Relaxed surfaces of MnAl2 (I4/mmm)

Miller indices refer to the conventional cell with roughly a = 3.0 Å, c = 8.6 Å. A slab's termination, or an adsorbate's site, needn't be the most stable one. Unless it was free, the lattice is the bulk crystal's, which may come from another functional.

A (110) slab (20 Al and 10 Mn atoms), relaxed in r2SCAN:
30
Lattice="4.383 0 0 0 8.8237 0 0 0 23.0461" pbc="T T F"
Mn 2.192 0 7.142
Al 0 1.461 7.1
Al 2.192 2.951 7.1
Mn 0 4.412 7.142
Al 2.192 5.873 7.1
Al 0 7.363 7.1
Mn 0 0 9.354
Al 2.192 1.406 9.355
Al 0 3.006 9.355
Mn 2.192 4.412 9.354
Al 0 5.818 9.355
Al 2.192 7.418 9.355
Mn 2.192 0 11.523
Al 0 1.412 11.523
Al 2.192 3 11.523
Mn 0 4.412 11.523
Al 2.192 5.824 11.523
Al 0 7.412 11.523
Mn 0 0 13.692
Al 2.192 1.406 13.691
Al 0 3.006 13.691
Mn 2.192 4.412 13.692
Al 0 5.818 13.691
Al 2.192 7.418 13.691
Mn 2.192 0 15.904
Al 0 1.461 15.946
Al 2.192 2.951 15.946
Mn 0 4.412 15.904
Al 2.192 5.873 15.946
Al 0 7.363 15.946
